Relaxed crystal structures

Co3Ir4 (P63/m), relaxed in r2SCAN:
{"group": "P6_3/m", "cell": {"a": 7.003, "c": 4.271}, "sites": [["Co", "6h", 0.0414, 0.2205, 0.25], ["Ir", "6h", 0.4691, 0.375, 0.25], ["Ir", "2c", "1/3", "2/3", 0.25]]}
